Relaxed structures from a DFT study of randomly placed Os vacancies in OsAl (Pm-3m); 6.1 per 100 lattice sites, or 12% of the Os sites

They can include metastable forms, forms that only their symmetry keeps from distorting, and reference structures, such as a clean host or a free molecule. Many lattices were held, and may come from another functional. Learned potentials proposed many of the starting structures, and made any amorphous part.

A periodic cell (106 Al and 93 Os atoms), relaxed in PBEsol with the lattice free:
199
Lattice="0.0028 -11.9169 5.9696 2.9869 -5.9585 -11.9378 14.9332 2.9763 2.9857" pbc="T T T"
Al 2.976 -5.949 -11.812
Al 3.015 -5.952 -9.055
Al 6.04 -8.99 -9.038
Al 3.046 -8.895 -8.979
Al 5.934 -5.988 -8.992
Al 8.977 -5.929 -8.968
Al 11.91 -5.941 -8.959
Al 2.986 -11.947 -8.869
Os 4.515 -10.353 -7.475
Os 10.437 -10.398 -7.472
Os 7.439 -7.429 -7.488
Os 10.427 -7.421 -7.468
Os 4.485 -4.495 -7.511
Os 16.385 -4.514 -7.453
Os 7.466 -4.439 -7.491
Os 7.473 -10.541 -7.427
Os 4.515 -7.426 -7.414
Os 13.429 -7.438 -7.441
Os 10.412 -4.479 -7.447
Os 13.461 -4.471 -7.444
Al 2.937 -14.909 -5.983
Al 6.01 -14.765 -5.962
Al 11.92 -11.965 -6.021
Al 3.035 -11.924 -6.037
Al 6.013 -8.953 -5.962
Al 2.993 -8.916 -5.956
Al 8.931 -8.921 -6
Al 11.936 -8.922 -5.97
Al 14.943 -8.945 -5.98
Al 2.995 -5.958 -5.965
Al 11.924 -5.949 -5.956
Al 3.001 -2.992 -6.014
Al 5.948 -2.99 -5.989
Al 11.947 -2.987 -5.99
Al 14.945 -2.923 -6.012
Al 8.933 -12.054 -5.927
Al 5.974 -12.007 -5.92
Al 14.915 -5.988 -5.92
Al 6.059 -5.889 -5.923
Al 8.907 -5.931 -5.919
Al 8.926 -3 -5.919
Os 10.436 -10.477 -4.564
Os 7.439 -16.39 -4.506
Os 4.545 -16.295 -4.499
Os 13.42 -13.437 -4.509
Os 4.496 -10.468 -4.508
Os 16.398 -10.456 -4.46
Os 7.489 -10.432 -4.457
Os 13.398 -10.434 -4.464
Os 13.414 -7.477 -4.467
Os 4.528 -7.398 -4.481
Os 10.421 -7.45 -4.457
Os 16.448 -7.442 -4.467
Os 1.483 -4.487 -4.472
Os 4.471 -4.452 -4.48
Os 13.444 -4.44 -4.482
Os 16.452 -4.436 -4.522
Os 10.457 -1.465 -4.516
Os 13.444 -1.481 -4.496
Os 16.424 -1.522 -4.454
Os 4.409 -13.431 -4.447
Os 10.501 -13.41 -4.422
Os 7.479 -7.5 -4.44
Os 10.466 -4.414 -4.444
Al 8.904 -14.884 -3.057
Al 2.925 -14.94 -2.975
Al 11.957 -14.937 -2.958
Al 6.032 -14.827 -2.995
Al 14.954 -14.822 -2.962
Al 5.999 -11.957 -3.019
Al 14.966 -12.001 -2.977
Al 2.992 -11.888 -2.965
Al 8.926 -11.929 -3.002
Al 5.944 -8.972 -2.968
Al 3.043 -8.931 -3.008
Al 14.936 -8.92 -3.004
Al 2.951 -5.962 -2.975
Al 11.974 -5.957 -3.009
Al 6.068 -5.888 -3.017
Al 8.889 -5.886 -3.039
Al 14.92 -5.941 -2.995
Al 2.983 -2.993 -2.966
Al 5.98 -2.96 -3.015
Al 14.921 -2.999 -2.98
Al 11.918 -11.867 -2.946
Al 9.03 -9.021 -2.924
Al 11.878 -9.005 -2.941
Al 9.074 -2.863 -2.893
Al 11.925 -2.907 -2.935
Os 4.49 -13.396 -1.496
Os 10.391 -13.444 -1.51
Os 13.39 -13.377 -1.49
Os 7.426 -10.469 -1.482
Os 13.514 -10.452 -1.501
Os 1.507 -10.389 -1.527
Os 16.45 -10.387 -1.509
Os 7.495 -7.456 -1.526
Os 13.416 -7.48 -1.502
Os 4.499 -7.401 -1.52
Os 10.451 -7.409 -1.513
Os 16.432 -7.417 -1.513
Os 4.497 -4.489 -1.517
Os 10.466 -4.511 -1.5
Os 16.424 -4.482 -1.48
Os 1.518 -4.441 -1.45
Os 7.498 -4.368 -1.482
Os 13.415 -4.443 -1.483
Os 1.501 -1.464 -1.523
Os 4.457 -1.537 -1.472
Os 7.435 -1.515 -1.451
Os 13.473 -1.458 -1.477
Os 7.495 -13.418 -1.442
Os 4.46 -10.433 -1.43
Os 1.514 -7.5 -1.447
Al 9.038 -9.015 -0.099
Al 2.94 -11.894 0.017
Al 8.93 -11.884 0.025
Al 11.897 -11.855 -0.049
Al 14.982 -11.95 -0.017
Al 11.898 -8.992 -0.037
Al 5.932 -8.875 -0.009
Al 14.935 -8.928 0.015
Al 11.953 -5.991 0.037
Al 14.894 -5.958 -0.003
Al 3.039 -5.942 -0.005
Al 6.022 -5.943 -0.034
Al 8.966 -5.945 -0.004
Al 14.961 -2.989 0.038
Al 9.033 -2.941 -0.008
Al 11.902 -2.929 -0.045
Al 2.996 -0.047 0.01
Al 5.926 0.032 -0.015
Al 8.966 0 0.007
Al 11.971 0.044 0.016
Al 6.037 -11.979 0.056
Al 3.035 -8.934 0.105
Al 5.903 -3.061 0.079
Al 2.988 -2.993 0.097
Al 14.933 -0.003 0.053
Os 7.512 -7.454 1.447
Os 1.504 -13.439 1.486
Os 4.449 -13.423 1.48
Os 4.553 -10.488 1.497
Os 10.416 -10.473 1.549
Os 13.427 -10.434 1.475
Os 16.427 -10.425 1.493
Os 7.46 -10.295 1.52
Os 10.427 -7.513 1.509
Os 13.428 -7.488 1.513
Os 1.484 -7.4 1.455
Os 1.485 -4.552 1.516
Os 7.488 -4.494 1.524
Os 13.424 -4.461 1.486
Os 10.473 -4.441 1.491
Os 4.506 -1.47 1.498
Os 7.452 -1.518 1.489
Os 10.461 -1.454 1.502
Os 13.424 -1.49 1.487
Os 10.447 1.483 1.507
Os 13.477 1.535 1.55
Al 8.858 -12.027 2.9
Al 14.933 -11.913 2.947
Al 2.895 -8.951 2.892
Al 14.891 -2.964 2.936
Al 5.966 -11.987 2.973
Al 2.983 -11.878 2.978
Al 11.953 -11.927 2.997
Al 11.918 -9.009 3.001
Al 14.967 -8.914 2.995
Al 5.985 -8.845 2.99
Al 2.932 -6.027 3.034
Al 6.052 -6.037 3.007
Al 8.958 -5.987 3.006
Al 14.936 -6.029 3.019
Al 11.952 -5.938 2.954
Al 5.901 -3.042 2.965
Al 8.963 -2.962 2.987
Al 11.966 -2.982 3.026
Al 11.956 -0.017 2.973
Al 14.99 0.021 3.016
Al 8.982 -8.952 3.119
Os 7.443 -10.521 4.443
Os 4.441 -10.323 4.439
Os 4.466 -7.439 4.412
Os 13.481 -10.44 4.471
Os 13.382 -7.471 4.476
Os 10.497 -7.419 4.478
Os 10.432 -4.474 4.479
Os 13.494 -4.5 4.502
Os 13.466 -1.476 4.502
Os 1.493 -10.473 4.571
Al 8.959 -8.959 5.864
Al 14.979 -8.907 5.914
Al 11.919 -9.02 5.956
Al 5.984 -8.869 5.958
Al 15.047 -5.99 5.962
Al 11.937 -5.93 5.993
Os 7.462 -10.382 7.411
Os 13.477 -7.46 7.391

A periodic cell (106 Al and 93 Os atoms), relaxed in PBEsol with the lattice free:
199
Lattice="-2.9809 5.972 -11.9322 2.9822 -11.9595 -5.9742 -14.9002 -2.9865 -0.0013" pbc="T T T"
Os -13.379 -7.482 -16.49
Os -7.458 -7.457 -16.487
Os -10.404 -7.515 -16.406
Os -4.509 -7.524 -16.403
Os -7.453 -4.463 -16.421
Os -4.516 -4.508 -16.378
Os -1.496 -4.47 -16.42
Al -2.965 -6.007 -14.955
Al -14.893 -2.994 -14.954
Al -8.821 -8.974 -14.933
Al -11.985 -8.923 -14.879
Al -14.818 -6.042 -14.887
Al -11.953 -6.032 -14.921
Al -8.865 -6.018 -14.902
Al -6.046 -6.042 -14.879
Al 0.027 -5.933 -14.907
Al -11.847 -2.982 -14.882
Al -9.017 -2.971 -14.879
Al -5.944 -2.96 -14.936
Al -3.018 -2.981 -14.93
Os -10.408 -7.498 -13.463
Os -4.444 -7.493 -13.458
Os -4.515 -4.514 -13.457
Os -1.452 -1.526 -13.47
Os -4.434 1.534 -13.454
Os -13.407 -10.5 -13.427
Os -10.414 -10.396 -13.419
Os -1.442 -7.464 -13.434
Os -10.422 -4.615 -13.38
Os -13.352 -4.452 -13.424
Os -1.544 -4.474 -13.437
Os -7.467 -4.429 -13.414
Os -16.382 -1.5 -13.424
Os -13.439 -1.525 -13.424
Os -7.437 -1.52 -13.433
Al -2.999 -8.969 -11.965
Al -5.954 -8.946 -11.973
Al -14.856 -6.007 -12.008
Al -5.995 -6.021 -11.988
Al 0.026 -5.946 -11.988
Al -11.884 -2.964 -11.965
Al -8.984 -2.969 -11.96
Al -3.042 -2.943 -11.998
Al -3.005 -0.068 -12.003
Al -14.882 0.049 -11.977
Al -5.907 -0.015 -12.046
Al -11.874 0.059 -11.99
Al -9.007 0.06 -11.979
Al -14.842 2.946 -11.976
Al 0.022 -8.979 -11.925
Al -11.92 -8.9 -11.932
Al -8.935 -8.881 -11.91
Al -11.928 -6.106 -11.928
Al -8.907 -6.095 -11.918
Al -2.987 -5.989 -11.933
Al -14.895 -3.013 -11.896
Al -5.92 -2.963 -11.936
Al -11.961 2.903 -11.922
Al -8.921 2.889 -11.906
Al -5.991 2.964 -11.947
Al -2.979 3.012 -11.929
Os -13.4 -10.423 -10.472
Os -7.436 -10.418 -10.463
Os -4.482 -7.479 -10.466
Os -1.495 -7.474 -10.462
Os -13.374 -4.553 -10.473
Os -10.434 -4.463 -10.483
Os -7.461 -4.531 -10.487
Os -4.474 -4.467 -10.484
Os -1.487 -4.472 -10.488
Os -1.504 -1.518 -10.481
Os -13.372 -1.417 -10.503
Os -7.471 -1.409 -10.547
Os -4.47 1.461 -10.496
Os -1.494 1.483 -10.469
Os -10.42 -10.496 -10.444
Os -4.448 -10.493 -10.437
Os -13.455 -7.475 -10.401
Os -7.389 -7.498 -10.366
Os -10.436 -1.507 -10.426
Os -4.466 -1.493 -10.422
Os -16.389 1.514 -10.431
Os -13.45 1.499 -10.383
Os -7.408 1.477 -10.403
Os -4.461 4.486 -10.45
Al -11.954 -11.956 -8.969
Al -11.902 -8.962 -8.967
Al 0.002 -8.994 -8.953
Al -11.858 -6.024 -8.977
Al -9.001 -6.002 -9.005
Al -3.008 -5.953 -8.974
Al -0.026 -5.987 -8.953
Al -14.873 -3.002 -9.001
Al -11.961 -2.996 -8.968
Al -8.889 -2.984 -8.982
Al -6.009 -2.995 -8.997
Al -2.952 -3.015 -8.953
Al -11.901 0.039 -8.961
Al -8.973 0.014 -8.985
Al -2.966 0.004 -8.96
Al -9.047 2.997 -8.951
Al -2.993 2.959 -8.967
Al -8.866 -11.884 -8.917
Al -5.953 -11.936 -8.942
Al -8.942 -9.013 -8.933
Al -5.898 -9.022 -8.906
Al -3.016 -8.975 -8.948
Al -5.898 -5.941 -8.937
Al -0.04 -2.972 -8.923
Al -14.902 -0.032 -8.933
Al -5.958 -0.017 -8.93
Al -5.909 2.985 -8.95
Os -10.354 -13.434 -7.483
Os -10.473 -10.462 -7.473
Os 1.505 -10.47 -7.463
Os -13.408 -7.49 -7.462
Os -7.446 -7.465 -7.512
Os -1.512 -7.475 -7.499
Os -13.399 -4.497 -7.473
Os -10.426 -4.486 -7.509
Os -7.451 -4.475 -7.488
Os -13.411 -1.504 -7.462
Os -10.426 -1.492 -7.493
Os -4.476 -1.52 -7.485
Os -7.484 1.501 -7.505
Os -1.489 1.453 -7.453
Os -10.403 -7.507 -7.429
Os -4.435 -7.5 -7.432
Os 1.408 -7.492 -7.429
Os -1.507 -4.499 -7.418
Os -4.461 -4.44 -7.422
Os -7.447 -1.497 -7.444
Os -1.501 -1.481 -7.43
Os -10.436 1.468 -7.423
Os -4.458 1.467 -7.436
Al -11.921 -11.954 -5.979
Al -8.861 -11.895 -6
Al -5.976 -11.93 -5.992
Al -2.99 -11.917 -5.995
Al -0.034 -11.915 -5.964
Al -8.89 -9.03 -6.007
Al -5.938 -8.959 -5.973
Al -0.096 -8.983 -5.953
Al -11.912 -6.001 -5.981
Al -8.921 -5.955 -5.982
Al -5.99 -5.988 -6
Al -14.877 -2.984 -5.963
Al -11.898 -2.981 -5.992
Al -8.942 -3.005 -5.978
Al 0.004 -3.005 -5.969
Al -14.891 -0.016 -5.957
Al -11.929 -0.019 -5.969
Al -8.938 -0.014 -5.957
Al -5.951 -0.038 -5.96
Al -11.922 -8.969 -5.942
Al -2.924 -8.87 -5.859
Al -2.932 -6.036 -5.914
Al -0.047 -6.001 -5.894
Al -5.97 -2.965 -5.931
Al -3 -2.942 -5.925
Al -3.034 -0.051 -5.923
Os -10.382 -10.478 -4.474
Os -13.404 -7.469 -4.475
Os -7.471 -7.479 -4.513
Os 1.502 -7.5 -4.454
Os -13.367 -4.472 -4.481
Os -10.427 -4.505 -4.502
Os -4.485 -4.547 -4.508
Os -7.504 -1.508 -4.463
Os -1.468 -1.482 -4.455
Os -1.514 1.446 -4.461
Os -4.507 1.528 -4.474
Os -7.415 -10.459 -4.45
Os -10.377 -7.455 -4.436
Os -4.515 -7.424 -4.396
Os -7.436 -4.496 -4.421
Os -1.532 -4.449 -4.419
Os -13.369 -1.504 -4.442
Os -10.446 -1.502 -4.446
Al -11.899 -5.953 -2.957
Al 0.002 -5.99 -2.993
Al -14.887 -2.978 -2.97
Al -9.003 -3.019 -2.972
Al -5.858 -2.963 -3.026
Al -3.11 -2.967 -3.006
Al 0.037 -2.964 -2.992
Al -5.922 -0.064 -3.034
Al -3.081 0.026 -2.983
Al -8.931 -5.985 -2.891
Al -6.022 -6.013 -2.869
Al -3.04 -5.897 -2.868
Al -11.869 -3.033 -2.947
Os -13.425 -4.468 -1.492
Os -7.443 -4.427 -1.502
Os -10.404 -1.47 -1.493
Os -7.441 -1.531 -1.495
Os -4.505 -1.465 -1.454
Os -1.596 -1.476 -1.523
Al -0.016 -0.005 -0.014

A periodic cell (106 Al and 93 Os atoms), relaxed in PBEsol with the lattice free:
199
Lattice="0 -5.9632 11.9482 -8.9576 8.9374 5.9705 -11.9298 -8.928 -2.9787" pbc="T T T"
Os -13.419 -7.517 -1.523
Os -10.562 -7.392 -1.415
Al -14.83 -5.919 -0.065
Al -8.889 -5.987 0.02
Al -12.061 -5.922 0.026
Al -5.979 -3.005 -0.018
Al -8.922 -2.944 0.015
Al -11.984 -8.977 0.064
Os -10.423 -7.46 1.478
Os -16.35 -4.467 1.473
Os -10.465 -4.495 1.471
Os -7.421 -4.469 1.486
Os -13.473 -4.442 1.535
Os -4.472 -4.416 1.539
Os -13.437 -1.511 1.474
Os -10.434 -1.504 1.454
Os -7.415 -1.491 1.531
Os -4.508 -1.503 1.498
Os -1.514 -1.461 1.501
Os -4.419 1.477 1.503
Al -11.966 -6.007 2.935
Al -9.006 3.03 2.942
Al -11.939 -8.948 2.986
Al -8.945 -8.924 3.025
Al -14.932 -5.998 2.967
Al -5.953 -5.952 3.013
Al -8.942 -5.925 2.996
Al -17.9 -2.994 2.982
Al -11.92 -2.964 2.987
Al -8.951 -3.006 2.972
Al -14.95 -2.946 3.007
Al -2.941 -2.919 3.028
Al -14.915 0.03 3.01
Al -11.934 -0.038 2.951
Al -8.976 -0.01 2.988
Al -5.948 0.049 2.999
Al -2.998 -0.007 3.029
Al -17.942 0.116 3.008
Al -5.911 2.898 3.04
Al -5.943 -2.951 3.065
Os -13.442 -7.462 4.448
Os -13.45 -10.441 4.464
Os -10.454 -10.447 4.486
Os -10.457 -7.435 4.465
Os -7.446 -7.434 4.495
Os -16.417 -4.515 4.487
Os -13.432 -4.488 4.466
Os -10.465 -4.481 4.473
Os -4.408 -4.487 4.474
Os -7.43 -4.444 4.523
Os -16.423 -1.499 4.47
Os -13.441 -1.48 4.489
Os -10.455 -1.501 4.481
Os -7.468 -1.463 4.493
Os -19.377 -1.428 4.49
Os -13.359 1.476 4.476
Os -10.503 1.546 4.454
Os -7.51 1.483 4.473
Os -7.444 4.429 4.466
Os -10.43 4.535 4.493
Al -0.059 -2.884 5.866
Al -14.957 0.031 5.936
Al -5.956 0.028 5.926
Al -2.967 -0.018 5.901
Al -17.84 0.077 5.911
Al -5.932 2.949 5.912
Al -14.891 3.037 5.885
Al -14.896 -8.926 5.997
Al -11.928 -8.933 5.963
Al -8.942 -8.929 5.995
Al -14.896 -5.97 5.99
Al -11.95 -5.975 5.977
Al -8.967 -5.979 5.961
Al -5.903 -5.877 6.009
Al -17.91 -2.977 5.971
Al -14.926 -2.992 5.965
Al -11.945 -2.987 5.971
Al -8.964 -2.972 5.964
Al -5.866 -2.979 5.954
Al -3.058 -3.035 6.047
Al -11.923 -0.014 5.995
Al -8.976 0.008 5.981
Al -8.971 2.996 5.981
Al -11.973 3.079 5.961
Al -11.963 5.968 5.991
Al -8.913 5.968 6.022
Al -11.849 -11.949 6.077
Os -13.412 -10.458 7.426
Os -7.406 -1.516 7.426
Os -4.472 -1.423 7.444
Os -13.465 1.527 7.4
Os -10.455 1.505 7.445
Os -7.446 1.502 7.435
Os -10.431 -10.382 7.527
Os -16.391 -7.456 7.501
Os -13.417 -7.463 7.524
Os -4.527 -7.544 7.49
Os -10.452 -7.445 7.502
Os -7.396 -7.393 7.463
Os -16.416 -4.474 7.464
Os -13.423 -4.459 7.476
Os -10.436 -4.485 7.468
Os -7.508 -4.473 7.469
Os -1.401 -4.424 7.496
Os -16.403 -1.46 7.457
Os -13.45 -1.496 7.46
Os -10.453 -1.492 7.459
Os -19.35 -1.437 7.453
Os -16.381 1.506 7.507
Os -4.468 1.477 7.453
Os -10.454 4.5 7.495
Os -7.454 4.454 7.48
Al -8.974 -12.056 8.939
Al -11.975 -11.908 8.939
Al -3.032 -6.061 8.907
Al -5.865 -5.882 8.92
Al -5.924 -2.998 8.908
Al -3.062 -3.023 8.901
Al -11.988 0.027 8.929
Al -8.913 -0.007 8.909
Al -11.939 2.939 8.931
Al -14.887 -8.997 9.003
Al -11.992 -9.016 9.014
Al -6.027 -8.958 9.017
Al -8.891 -8.837 8.978
Al -17.909 -5.957 8.951
Al -8.929 -6.009 9.027
Al -14.926 -5.924 8.968
Al -11.92 -5.925 8.968
Al -17.909 -2.98 8.952
Al -14.939 -2.976 8.966
Al -11.915 -2.984 8.965
Al -8.956 -2.968 8.962
Al -14.886 0.012 8.989
Al -5.992 0.002 8.981
Al -8.968 2.982 8.959
Al -5.983 2.956 8.979
Al -8.997 6.005 8.991
Os -10.332 -10.471 10.44
Os -19.452 -4.472 10.398
Os -1.613 -4.528 10.4
Os -7.422 -4.446 10.431
Os -10.434 -1.445 10.431
Os -10.451 1.437 10.439
Os -7.504 4.477 10.443
Os -7.48 -10.389 10.455
Os -10.521 -7.486 10.471
Os -16.386 -7.429 10.459
Os -13.435 -7.413 10.452
Os -16.441 -4.462 10.474
Os -10.416 -4.471 10.493
Os -4.489 -4.458 10.484
Os -13.417 -4.423 10.463
Os -16.441 -1.501 10.451
Os -13.407 -1.497 10.454
Os -7.468 -1.499 10.451
Os -4.466 -1.505 10.456
Os -13.406 1.505 10.526
Os -7.487 1.478 10.458
Os -10.512 4.427 10.507
Al -11.967 -9.017 11.914
Al -14.914 -8.932 11.909
Al -3.071 -6.067 11.883
Al -8.877 -6.021 11.889
Al -14.919 -2.947 11.943
Al -14.98 -0.047 11.917
Al -5.967 -0.006 11.934
Al -17.966 -5.903 11.975
Al -14.883 -5.937 11.958
Al -11.969 -5.931 11.973
Al -5.978 -5.942 11.968
Al -17.961 -2.996 11.983
Al -5.979 -2.987 11.971
Al -11.878 -2.935 11.988
Al -8.974 -2.941 11.976
Al -2.913 -2.911 12.006
Al -11.905 -0.013 11.96
Al -8.936 -0.019 11.966
Al -9.012 2.899 11.962
Al -11.908 2.937 12.106
Os -16.371 -4.463 13.423
Os -10.429 -4.517 13.431
Os -16.43 -7.359 13.459
Os -7.498 -4.461 13.454
Os -13.407 -4.388 13.496
Os -16.445 -1.539 13.491
Os -7.445 -1.488 13.464
Os -4.507 -1.509 13.454
Os -13.434 -1.446 13.451
Os -7.45 1.483 13.451
Al -20.833 -5.92 14.851
Al -11.9 -2.844 14.91
Al -8.943 -0.008 14.906
Al -8.972 2.928 14.936
Al -11.943 0.009 14.959
Al -5.94 0.008 14.955
Al -14.904 -2.952 15.05
Os -10.432 1.441 16.427
Os -7.445 1.461 16.422
